Relaxed structures from a DFT study of Re on Cu's site at the 1/2⟨110⟩ edge dislocation in Cu (Fm-3m)

They can include metastable forms and reference structures, such as a clean host or a free molecule. Learned potentials proposed many of the starting structures, and made any amorphous part.

The defect in the dipole's cell (Cu743Re), relaxed in PBEsol with the first 504 atoms held:
744
Lattice="39.2928 0 0 0.0652 24.6673 2.1821 0 0 8.7284" pbc="T T T"
Cu 5.089 1.185 0.643
Cu 7.713 1.241 0.63
Cu 12.999 1.242 0.629
Cu 15.63 1.194 0.639
Cu 10.354 1.254 0.627
Cu 18.799 7.198 0.646
Cu 36.534 0.855 0.705
Cu 39.145 0.963 0.687
Cu 2.47 1.083 0.664
Cu 4.413 7.314 0.707
Cu 16.393 7.328 0.745
Cu 6.801 7.376 0.841
Cu 14.007 7.36 0.882
Cu 9.194 7.347 0.952
Cu 11.606 7.337 0.968
Cu 11.69 3.262 1.247
Cu 1.09 3.043 1.344
Cu 3.714 3.163 1.313
Cu 6.355 3.248 1.277
Cu 14.358 3.248 1.267
Cu 17.007 3.177 1.303
Cu 9.016 3.266 1.251
Cu 25.071 9.005 1.345
Cu 27.552 8.967 1.328
Cu 30.038 8.955 1.322
Cu 32.524 8.962 1.328
Cu 35.009 8.998 1.342
Cu 35.184 2.846 1.381
Cu 37.776 2.931 1.367
Cu 22.6 9.085 1.366
Cu 37.483 9.075 1.36
Cu 0.648 9.191 1.385
Cu 20.147 9.207 1.397
Cu 3.089 9.328 1.43
Cu 17.708 9.346 1.448
Cu 34.923 15.206 1.37
Cu 37.361 15.303 1.44
Cu 5.526 9.432 1.498
Cu 15.269 9.433 1.52
Cu 0.508 15.44 1.487
Cu 2.964 15.559 1.514
Cu 5.437 15.64 1.531
Cu 15.375 15.643 1.532
Cu 7.921 15.679 1.546
Cu 12.893 15.679 1.548
Cu 10.399 9.442 1.607
Cu 12.832 9.444 1.587
Cu 7.966 9.455 1.571
Cu 10.407 15.689 1.554
Cu 10.356 5.27 1.825
Cu 13.034 5.269 1.841
Cu 4.961 5.233 1.935
Cu 15.742 5.24 1.909
Cu 7.671 5.276 1.856
Cu 38.989 5.01 2.039
Cu 2.3 5.124 2.001
Cu 18.425 5.138 1.986
Cu 33.853 4.858 2.071
Cu 36.414 4.918 2.061
Cu 28.811 11.034 2.053
Cu 31.277 11.031 2.054
Cu 33.744 11.046 2.075
Cu 23.883 11.112 2.106
Cu 26.346 11.054 2.075
Cu 36.209 11.102 2.103
Cu 21.429 11.22 2.137
Cu 38.665 11.208 2.132
Cu 1.818 11.341 2.164
Cu 18.982 11.357 2.171
Cu 4.266 11.46 2.203
Cu 6.72 11.522 2.248
Cu 16.533 11.468 2.212
Cu 36.041 17.319 2.158
Cu 38.456 17.451 2.243
Cu 37.963 23.549 2.213
Cu 1.288 23.669 2.191
Cu 3.9 23.779 2.171
Cu 6.506 23.856 2.16
Cu 9.114 23.892 2.158
Cu 11.727 23.894 2.159
Cu 14.338 23.862 2.16
Cu 9.175 11.532 2.286
Cu 11.625 11.528 2.291
Cu 14.078 11.518 2.26
Cu 1.626 17.575 2.27
Cu 4.123 17.67 2.273
Cu 6.636 17.729 2.274
Cu 14.188 17.732 2.275
Cu 9.154 17.755 2.276
Cu 11.671 17.755 2.277
Cu 3.779 1.138 2.835
Cu 6.399 1.22 2.817
Cu 14.316 1.224 2.814
Cu 16.941 1.15 2.831
Cu 9.031 1.251 2.81
Cu 11.678 1.251 2.809
Cu 24.998 6.94 2.784
Cu 27.512 6.899 2.781
Cu 30.03 6.886 2.78
Cu 32.547 6.896 2.782
Cu 35.064 6.934 2.784
Cu 22.495 7.017 2.787
Cu 37.572 7.008 2.784
Cu 0.765 7.115 2.794
Cu 20.02 7.13 2.805
Cu 3.209 7.248 2.841
Cu 32.5 13.112 2.784
Cu 34.956 13.138 2.828
Cu 35.231 0.814 2.894
Cu 37.838 0.906 2.879
Cu 1.16 1.023 2.858
Cu 17.591 7.269 2.869
Cu 37.408 13.226 2.871
Cu 0.561 13.357 2.907
Cu 3.01 13.484 2.937
Cu 17.794 13.494 2.938
Cu 5.608 7.36 2.953
Cu 15.2 7.36 2.996
Cu 5.47 13.57 2.965
Cu 7.936 13.607 2.993
Cu 10.403 13.612 3.007
Cu 12.869 13.604 2.997
Cu 15.334 13.572 2.97
Cu 0.148 19.567 3.039
Cu 2.738 19.674 3.008
Cu 5.306 19.753 2.991
Cu 7.864 19.8 2.985
Cu 10.417 19.815 2.985
Cu 12.971 19.803 2.987
Cu 15.529 19.76 2.993
Cu 12.81 7.347 3.118
Cu 7.995 7.365 3.088
Cu 36.807 19.45 3.092
Cu 10.399 7.336 3.155
Cu 7.683 3.263 3.444
Cu 10.353 3.264 3.428
Cu 13.026 3.259 3.437
Cu 39.077 2.984 3.539
Cu 2.4 3.104 3.512
Cu 5.032 3.214 3.477
Cu 15.685 3.222 3.467
Cu 23.833 9.04 3.537
Cu 26.311 8.982 3.518
Cu 28.795 8.958 3.506
Cu 31.281 8.956 3.506
Cu 33.767 8.975 3.517
Cu 36.248 9.031 3.533
Cu 36.479 2.884 3.558
Cu 21.371 9.142 3.562
Cu 38.715 9.129 3.553
Cu 1.87 9.259 3.587
Cu 18.926 9.278 3.602
Cu 4.307 9.389 3.643
Cu 36.143 15.245 3.589
Cu 38.58 15.371 3.648
Cu 14.05 9.445 3.74
Cu 16.489 9.4 3.664
Cu 6.747 9.452 3.719
Cu 1.733 15.503 3.684
Cu 4.199 15.605 3.705
Cu 16.613 15.611 3.704
Cu 6.678 15.664 3.721
Cu 9.164 15.687 3.733
Cu 11.65 15.686 3.735
Cu 14.135 15.665 3.723
Cu 38.032 21.527 3.731
Cu 1.356 21.648 3.703
Cu 3.956 21.751 3.683
Cu 6.545 21.821 3.673
Cu 14.296 21.827 3.674
Cu 9.128 21.856 3.671
Cu 11.711 21.858 3.672
Cu 9.183 9.448 3.778
Cu 11.615 9.441 3.786
Cu 9.018 5.274 4.016
Cu 11.693 5.269 4.009
Cu 17.093 5.196 4.133
Cu 6.315 5.265 4.074
Cu 14.385 5.262 4.051
Cu 35.132 4.884 4.25
Cu 37.699 4.961 4.234
Cu 0.993 5.065 4.204
Cu 19.741 5.077 4.194
Cu 3.622 5.183 4.154
Cu 27.579 11.041 4.244
Cu 30.044 11.031 4.232
Cu 32.511 11.035 4.245
Cu 32.575 4.841 4.255
Cu 25.114 11.077 4.273
Cu 34.978 11.068 4.271
Cu 37.438 11.149 4.3
Cu 22.654 11.16 4.304
Cu 0.595 11.273 4.329
Cu 20.205 11.288 4.336
Cu 5.203 23.822 4.347
Cu 15.642 23.831 4.346
Cu 7.809 23.879 4.34
Cu 10.42 23.897 4.341
Cu 13.033 23.882 4.341
Cu 3.041 11.406 4.365
Cu 17.758 11.419 4.373
Cu 5.492 11.499 4.407
Cu 15.305 11.501 4.418
Cu 37.243 17.382 4.391
Cu 0.389 17.517 4.444
Cu 36.653 23.495 4.406
Cu 39.272 23.609 4.384
Cu 2.595 23.727 4.363
Cu 7.948 11.531 4.452
Cu 10.4 11.53 4.475
Cu 12.851 11.526 4.461
Cu 2.872 17.626 4.455
Cu 5.379 17.704 4.455
Cu 7.895 17.745 4.457
Cu 12.93 17.747 4.459
Cu 15.445 17.709 4.456
Cu 10.413 17.758 4.459
Cu 2.47 1.083 5.029
Cu 5.089 1.185 5.007
Cu 7.713 1.241 4.994
Cu 12.999 1.242 4.993
Cu 15.63 1.194 5.003
Cu 10.354 1.254 4.991
Cu 26.254 6.915 4.964
Cu 28.771 6.889 4.962
Cu 31.288 6.888 4.963
Cu 33.806 6.911 4.966
Cu 23.744 6.974 4.967
Cu 36.32 6.966 4.966
Cu 21.253 7.069 4.975
Cu 38.819 7.058 4.969
Cu 1.993 7.179 4.992
Cu 18.799 7.198 5.011
Cu 33.728 13.119 4.987
Cu 36.183 13.174 5.033
Cu 36.534 0.855 5.07
Cu 39.145 0.963 5.051
Cu 4.413 7.314 5.071
Cu 16.393 7.328 5.109
Cu 38.631 13.289 5.072
Cu 1.784 13.423 5.105
Cu 19.02 13.436 5.105
Cu 4.239 13.533 5.133
Cu 16.565 13.54 5.136
Cu 6.801 7.376 5.206
Cu 14.007 7.36 5.246
Cu 6.703 13.594 5.162
Cu 9.17 13.612 5.185
Cu 11.636 13.61 5.187
Cu 14.101 13.593 5.167
Cu 38.132 19.508 5.243
Cu 1.447 19.623 5.204
Cu 4.023 19.717 5.18
Cu 6.586 19.781 5.169
Cu 9.141 19.811 5.166
Cu 11.694 19.812 5.167
Cu 14.249 19.785 5.171
Cu 9.194 7.347 5.316
Cu 11.606 7.337 5.332
Cu 6.355 3.248 5.641
Cu 14.358 3.248 5.632
Cu 9.016 3.266 5.615
Cu 11.69 3.262 5.612
Cu 35.184 2.846 5.746
Cu 37.776 2.931 5.731
Cu 1.09 3.043 5.708
Cu 3.714 3.163 5.677
Cu 17.007 3.177 5.668
Cu 25.071 9.005 5.709
Cu 27.552 8.967 5.693
Cu 30.038 8.955 5.686
Cu 32.524 8.962 5.692
Cu 35.009 8.998 5.707
Cu 22.6 9.085 5.73
Cu 37.483 9.075 5.724
Cu 34.923 15.206 5.734
Cu 0.648 9.191 5.75
Cu 20.147 9.207 5.761
Cu 3.089 9.328 5.794
Cu 17.708 9.346 5.812
Cu 37.361 15.303 5.804
Cu 5.526 9.432 5.862
Cu 15.269 9.433 5.884
Cu 7.966 9.455 5.936
Cu 0.508 15.44 5.851
Cu 2.964 15.559 5.878
Cu 5.437 15.64 5.896
Cu 15.375 15.643 5.896
Cu 7.921 15.679 5.91
Cu 10.407 15.689 5.918
Cu 12.893 15.679 5.912
Cu 36.717 21.469 5.93
Cu 39.343 21.589 5.898
Cu 2.658 21.703 5.874
Cu 5.251 21.791 5.859
Cu 7.837 21.843 5.854
Cu 13.003 21.847 5.855
Cu 15.589 21.798 5.86
Cu 10.42 21.861 5.854
Cu 10.399 9.442 5.971
Cu 12.832 9.444 5.951
Cu 7.671 5.276 6.22
Cu 10.356 5.27 6.189
Cu 13.034 5.268 6.205
Cu 18.425 5.138 6.35
Cu 4.961 5.233 6.299
Cu 15.742 5.24 6.273
Cu 33.853 4.858 6.435
Cu 36.414 4.918 6.425
Cu 38.989 5.01 6.403
Cu 2.3 5.124 6.365
Cu 28.811 11.034 6.417
Cu 31.277 11.031 6.418
Cu 33.744 11.046 6.439
Cu 26.346 11.054 6.439
Cu 23.883 11.112 6.471
Cu 36.209 11.102 6.468
Cu 21.429 11.22 6.501
Cu 38.665 11.208 6.496
Cu 1.818 11.341 6.528
Cu 18.982 11.357 6.535
Cu 36.041 17.319 6.522
Cu 3.9 23.779 6.536
Cu 6.506 23.856 6.524
Cu 9.114 23.892 6.523
Cu 11.727 23.894 6.523
Cu 14.338 23.862 6.525
Cu 4.266 11.46 6.567
Cu 6.72 11.522 6.612
Cu 9.175 11.532 6.65
Cu 14.078 11.518 6.624
Cu 16.533 11.468 6.577
Cu 38.456 17.451 6.607
Cu 1.626 17.575 6.634
Cu 4.123 17.67 6.637
Cu 6.636 17.729 6.638
Cu 14.188 17.732 6.639
Cu 9.154 17.755 6.641
Cu 11.671 17.755 6.642
Cu 37.963 23.549 6.577
Cu 1.288 23.669 6.555
Cu 11.625 11.528 6.655
Cu 24.998 6.94 7.148
Cu 27.512 6.899 7.145
Cu 30.03 6.886 7.144
Cu 32.547 6.896 7.146
Cu 35.064 6.934 7.148
Cu 37.572 7.008 7.148
Cu 32.5 13.112 7.148
Cu 37.838 0.906 7.243
Cu 1.16 1.023 7.222
Cu 3.779 1.138 7.199
Cu 6.399 1.22 7.181
Cu 14.316 1.224 7.178
Cu 16.941 1.15 7.195
Cu 9.031 1.251 7.173
Cu 11.678 1.251 7.173
Cu 22.495 7.017 7.151
Cu 0.765 7.115 7.157
Cu 20.02 7.13 7.168
Cu 3.209 7.248 7.204
Cu 17.591 7.269 7.233
Cu 34.956 13.138 7.192
Cu 37.408 13.226 7.235
Cu 35.231 0.814 7.258
Cu 5.608 7.36 7.316
Cu 0.561 13.357 7.271
Cu 3.01 13.484 7.302
Cu 17.794 13.494 7.303
Cu 5.47 13.57 7.33
Cu 15.334 13.572 7.334
Cu 7.864 19.8 7.349
Cu 10.417 19.815 7.349
Cu 15.2 7.36 7.36
Cu 7.936 13.607 7.357
Cu 10.403 13.612 7.371
Cu 12.869 13.604 7.362
Cu 0.148 19.567 7.403
Cu 2.738 19.674 7.372
Cu 5.306 19.753 7.355
Cu 12.971 19.803 7.351
Cu 15.529 19.76 7.357
Cu 10.399 7.336 7.519
Cu 12.809 7.347 7.482
Cu 7.995 7.365 7.452
Cu 36.807 19.45 7.456
Cu 5.032 3.214 7.841
Cu 15.685 3.222 7.83
Cu 7.683 3.263 7.808
Cu 10.353 3.264 7.792
Cu 13.026 3.259 7.801
Cu 36.479 2.884 7.921
Cu 39.077 2.984 7.902
Cu 2.4 3.104 7.875
Cu 23.833 9.04 7.901
Cu 26.311 8.982 7.882
Cu 28.795 8.958 7.869
Cu 31.281 8.956 7.869
Cu 33.767 8.975 7.881
Cu 36.248 9.031 7.896
Cu 21.371 9.142 7.926
Cu 38.715 9.129 7.917
Cu 1.87 9.259 7.951
Cu 18.926 9.278 7.965
Cu 4.307 9.389 8.007
Cu 16.489 9.4 8.028
Cu 36.143 15.245 7.954
Cu 38.58 15.371 8.013
Cu 1.733 15.503 8.049
Cu 3.956 21.751 8.048
Cu 6.545 21.821 8.037
Cu 14.296 21.827 8.038
Cu 9.128 21.856 8.036
Cu 11.711 21.858 8.036
Cu 9.183 9.448 8.142
Cu 14.05 9.445 8.104
Cu 6.747 9.452 8.083
Cu 4.199 15.605 8.07
Cu 16.613 15.611 8.069
Cu 6.678 15.664 8.086
Cu 9.164 15.687 8.098
Cu 11.65 15.686 8.099
Cu 14.135 15.665 8.088
Cu 38.032 21.527 8.095
Cu 1.356 21.648 8.067
Cu 11.615 9.441 8.15
Cu 6.315 5.265 8.438
Cu 9.018 5.274 8.38
Cu 11.693 5.269 8.373
Cu 14.385 5.262 8.414
Cu 3.622 5.183 8.518
Cu 17.093 5.196 8.497
Cu 32.575 4.841 8.619
Cu 35.132 4.884 8.613
Cu 37.699 4.961 8.597
Cu 0.993 5.065 8.568
Cu 19.741 5.077 8.558
Cu 27.579 11.041 8.608
Cu 30.044 11.031 8.596
Cu 32.511 11.035 8.608
Cu 25.114 11.077 8.637
Cu 34.978 11.068 8.635
Cu 37.438 11.149 8.663
Cu 22.654 11.16 8.668
Cu 0.595 11.273 8.693
Cu 20.205 11.288 8.699
Cu 3.041 11.406 8.729
Cu 17.758 11.419 8.737
Cu 39.272 23.609 8.749
Cu 2.595 23.727 8.727
Cu 5.203 23.822 8.711
Cu 15.642 23.831 8.711
Cu 7.809 23.879 8.705
Cu 10.42 23.897 8.706
Cu 13.033 23.882 8.706
Cu 5.492 11.499 8.771
Cu 7.948 11.531 8.816
Cu 10.4 11.53 8.839
Cu 12.851 11.526 8.825
Cu 15.305 11.501 8.782
Cu 37.243 17.382 8.756
Cu 0.389 17.517 8.809
Cu 2.872 17.626 8.82
Cu 5.379 17.704 8.82
Cu 7.895 17.745 8.822
Cu 12.93 17.747 8.823
Cu 15.445 17.709 8.821
Cu 10.413 17.758 8.824
Cu 36.653 23.495 8.771
Cu 26.254 6.915 9.328
Cu 28.771 6.889 9.326
Cu 31.288 6.888 9.327
Cu 33.806 6.911 9.329
Cu 23.744 6.974 9.331
Cu 36.32 6.966 9.33
Cu 21.253 7.069 9.338
Cu 38.819 7.058 9.332
Cu 1.993 7.179 9.356
Cu 33.728 13.119 9.352
Cu 36.183 13.174 9.398
Cu 38.631 13.289 9.437
Cu 1.784 13.423 9.47
Cu 19.02 13.436 9.47
Cu 4.239 13.533 9.498
Cu 16.565 13.54 9.501
Cu 6.703 13.594 9.527
Cu 9.17 13.612 9.549
Cu 14.101 13.593 9.532
Cu 4.023 19.717 9.545
Cu 6.586 19.781 9.534
Cu 9.141 19.811 9.531
Cu 11.694 19.812 9.532
Cu 14.249 19.785 9.536
Cu 11.636 13.61 9.552
Cu 38.132 19.508 9.608
Cu 1.447 19.623 9.568
Cu 2.658 21.703 10.239
Cu 5.251 21.791 10.224
Cu 7.837 21.843 10.218
Cu 13.003 21.847 10.22
Cu 15.589 21.798 10.224
Cu 10.42 21.861 10.219
Cu 36.717 21.469 10.295
Cu 39.343 21.589 10.263
Cu 26.096 0.799 0.71
Cu 28.719 0.765 0.717
Cu 31.323 0.751 0.717
Cu 33.929 0.782 0.715
Cu 23.474 0.879 0.705
Cu 20.868 0.978 0.684
Cu 18.25 1.096 0.66
Cu 19.636 3.058 1.339
Cu 27.434 2.802 1.382
Cu 30.023 2.791 1.387
Cu 32.601 2.797 1.386
Cu 22.243 2.95 1.364
Cu 24.845 2.855 1.376
Cu 25.181 15.207 1.364
Cu 22.741 15.306 1.435
Cu 20.304 15.451 1.482
Cu 17.848 15.568 1.511
Cu 28.851 17.295 1.909
Cu 31.259 17.297 1.919
Cu 21.041 5.024 2.033
Cu 26.451 17.267 2.007
Cu 33.654 17.268 2.022
Cu 28.744 4.833 2.071
Cu 31.3 4.834 2.074
Cu 23.626 4.926 2.055
Cu 26.189 4.866 2.065
Cu 24.063 17.31 2.152
Cu 21.654 17.46 2.236
Cu 30.082 23.392 2.247
Cu 32.721 23.401 2.247
Cu 24.784 23.487 2.242
Cu 35.346 23.451 2.233
Cu 22.173 23.564 2.211
Cu 19.558 23.683 2.19
Cu 16.944 23.79 2.17
Cu 19.194 17.585 2.267
Cu 16.699 17.677 2.272
Cu 27.449 23.431 2.253
Cu 25.142 13.145 2.827
Cu 27.597 13.118 2.783
Cu 30.049 13.113 2.764
Cu 30.017 0.748 2.897
Cu 24.79 0.821 2.886
Cu 27.402 0.765 2.891
Cu 32.627 0.762 2.9
Cu 22.176 0.918 2.876
Cu 19.559 1.038 2.856
Cu 22.69 13.234 2.871
Cu 20.243 13.369 2.907
Cu 20.689 19.579 3.039
Cu 18.098 19.684 3.008
Cu 23.323 19.45 3.1
Cu 26.037 19.365 3.182
Cu 28.751 19.367 3.236
Cu 31.414 19.37 3.225
Cu 34.108 19.375 3.171
Cu 20.945 2.996 3.534
Cu 18.322 3.121 3.504
Cu 26.4 15.198 3.508
Cu 28.835 15.201 3.456
Cu 31.267 15.197 3.458
Cu 33.704 15.189 3.514
Cu 26.14 2.826 3.558
Cu 28.725 2.788 3.565
Cu 31.309 2.785 3.568
Cu 33.892 2.818 3.567
Cu 23.549 2.893 3.552
Cu 23.96 15.247 3.586
Cu 21.523 15.379 3.643
Cu 19.078 15.514 3.681
Cu 22.096 21.538 3.726
Cu 19.482 21.66 3.704
Cu 16.884 21.76 3.683
Cu 24.729 21.428 3.79
Cu 27.413 21.384 3.817
Cu 30.087 21.381 3.804
Cu 32.751 21.379 3.8
Cu 35.401 21.422 3.766
Cu 27.642 17.292 4.133
Cu 30.052 17.307 4.083
Cu 32.46 17.28 4.142
Cu 24.909 4.89 4.245
Cu 22.337 4.97 4.227
Cu 27.467 4.844 4.252
Cu 30.022 4.83 4.254
Cu 25.255 17.276 4.268
Cu 34.846 17.278 4.274
Cu 22.862 17.386 4.384
Cu 20.428 17.527 4.438
Cu 26.114 23.427 4.419
Cu 28.763 23.397 4.43
Cu 31.404 23.393 4.432
Cu 34.036 23.42 4.423
Cu 23.48 23.508 4.408
Cu 20.865 23.622 4.384
Cu 18.25 23.74 4.361
Cu 17.949 17.635 4.453
Cu 20.871 0.975 5.048
Cu 18.25 1.097 5.025
Cu 26.37 13.127 4.984
Cu 28.824 13.115 4.951
Cu 31.274 13.112 4.952
Cu 23.915 13.181 5.032
Cu 31.32 0.749 5.081
Cu 26.096 0.792 5.065
Cu 28.706 0.752 5.077
Cu 33.929 0.783 5.08
Cu 23.487 0.865 5.064
Cu 21.467 13.301 5.073
Cu 21.998 19.517 5.242
Cu 19.386 19.634 5.203
Cu 16.81 19.726 5.181
Cu 24.68 19.408 5.329
Cu 35.466 19.403 5.311
Cu 27.397 19.375 5.405
Cu 30.078 19.373 5.413
Cu 32.76 19.366 5.387
Cu 30.051 15.203 5.631
Cu 27.432 2.801 5.744
Cu 30.017 2.784 5.749
Cu 22.249 2.942 5.726
Cu 24.847 2.853 5.738
Cu 19.637 3.057 5.702
Cu 25.18 15.208 5.732
Cu 27.618 15.195 5.659
Cu 32.484 15.189 5.662
Cu 32.599 2.797 5.75
Cu 22.742 15.312 5.8
Cu 20.303 15.451 5.846
Cu 17.847 15.568 5.876
Cu 23.404 21.477 5.932
Cu 20.789 21.6 5.896
Cu 18.181 21.714 5.874
Cu 26.07 21.397 5.967
Cu 28.758 21.381 5.988
Cu 31.418 21.377 5.989
Cu 34.079 21.392 5.965
Cu 28.848 17.303 6.273
Cu 31.26 17.297 6.282
Cu 28.744 4.832 6.435
Cu 31.299 4.832 6.437
Cu 23.626 4.925 6.419
Cu 26.189 4.864 6.43
Cu 21.043 5.021 6.395
Cu 26.449 17.286 6.369
Cu 33.654 17.268 6.386
Cu 24.063 17.324 6.513
Cu 16.945 23.79 6.535
Cu 21.651 17.46 6.602
Cu 19.192 17.585 6.63
Cu 16.699 17.677 6.637
Cu 27.435 23.404 6.599
Cu 30.08 23.39 6.613
Cu 32.723 23.401 6.611
Cu 24.799 23.458 6.588
Cu 35.345 23.451 6.599
Cu 22.177 23.56 6.577
Cu 19.556 23.683 6.554
Cu 27.597 13.114 7.147
Cu 30.051 13.11 7.126
Cu 22.18 0.918 7.24
Cu 19.56 1.037 7.218
Cu 25.142 13.143 7.192
Cu 22.689 13.234 7.235
Cu 30.014 0.748 7.262
Cu 24.79 0.827 7.25
Cu 27.403 0.772 7.256
Cu 32.626 0.762 7.262
Cu 20.244 13.37 7.271
Cu 20.684 19.578 7.401
Cu 18.095 19.684 7.373
Cu 34.112 19.374 7.536
Cu 23.313 19.456 7.451
Cu 26.04 19.379 7.558
Cu 28.749 19.367 7.592
Cu 31.417 19.368 7.586
Cu 28.84 15.19 7.817
Cu 31.268 15.197 7.823
Cu 26.14 2.828 7.925
Cu 28.725 2.79 7.93
Cu 31.308 2.786 7.932
Cu 33.891 2.817 7.931
Cu 23.55 2.895 7.916
Cu 20.945 2.997 7.897
Cu 18.323 3.12 7.868
Cu 23.96 15.247 7.948
Cu 26.402 15.194 7.868
Cu 33.704 15.189 7.878
Cu 21.524 15.38 8.008
Cu 19.077 15.514 8.045
Cu 16.883 21.761 8.048
Cu 24.731 21.425 8.112
Cu 27.419 21.38 8.138
Cu 35.401 21.422 8.131
Cu 22.093 21.537 8.1
Cu 19.482 21.66 8.064
Cu 30.087 21.378 8.179
Cu 32.751 21.379 8.159
Cu 30.054 17.307 8.447
Cu 27.651 17.271 8.486
Cu 32.461 17.28 8.507
Cu 27.468 4.845 8.616
Cu 30.022 4.83 8.617
Cu 24.908 4.891 8.609
Cu 22.337 4.97 8.59
Cu 25.261 17.269 8.622
Cu 34.847 17.277 8.639
Cu 22.867 17.388 8.75
Cu 20.869 23.621 8.747
Cu 18.254 23.739 8.727
Cu 20.429 17.526 8.803
Cu 17.95 17.636 8.817
Cu 26.116 23.438 8.773
Cu 28.761 23.398 8.787
Cu 31.4 23.391 8.795
Cu 34.032 23.419 8.79
Cu 23.484 23.509 8.763
Cu 26.371 13.125 9.348
Cu 28.824 13.114 9.315
Cu 31.276 13.108 9.316
Cu 23.915 13.182 9.396
Cu 21.466 13.299 9.436
Cu 16.81 19.727 9.546
Cu 21.99 19.518 9.609
Cu 19.386 19.634 9.567
Cu 24.638 19.382 9.668
Cu 32.759 19.366 9.75
Cu 35.468 19.403 9.676
Cu 27.423 19.338 9.757
Cu 30.084 19.371 9.78
Cu 27.619 15.193 10.021
Cu 30.054 15.194 9.995
Cu 32.484 15.189 10.027
Cu 18.181 21.714 10.237
Re 26.07 21.392 10.327
Cu 34.078 21.391 10.329
Cu 23.422 21.479 10.296
Cu 20.786 21.601 10.263
Cu 28.732 21.38 10.354
Cu 31.419 21.378 10.353
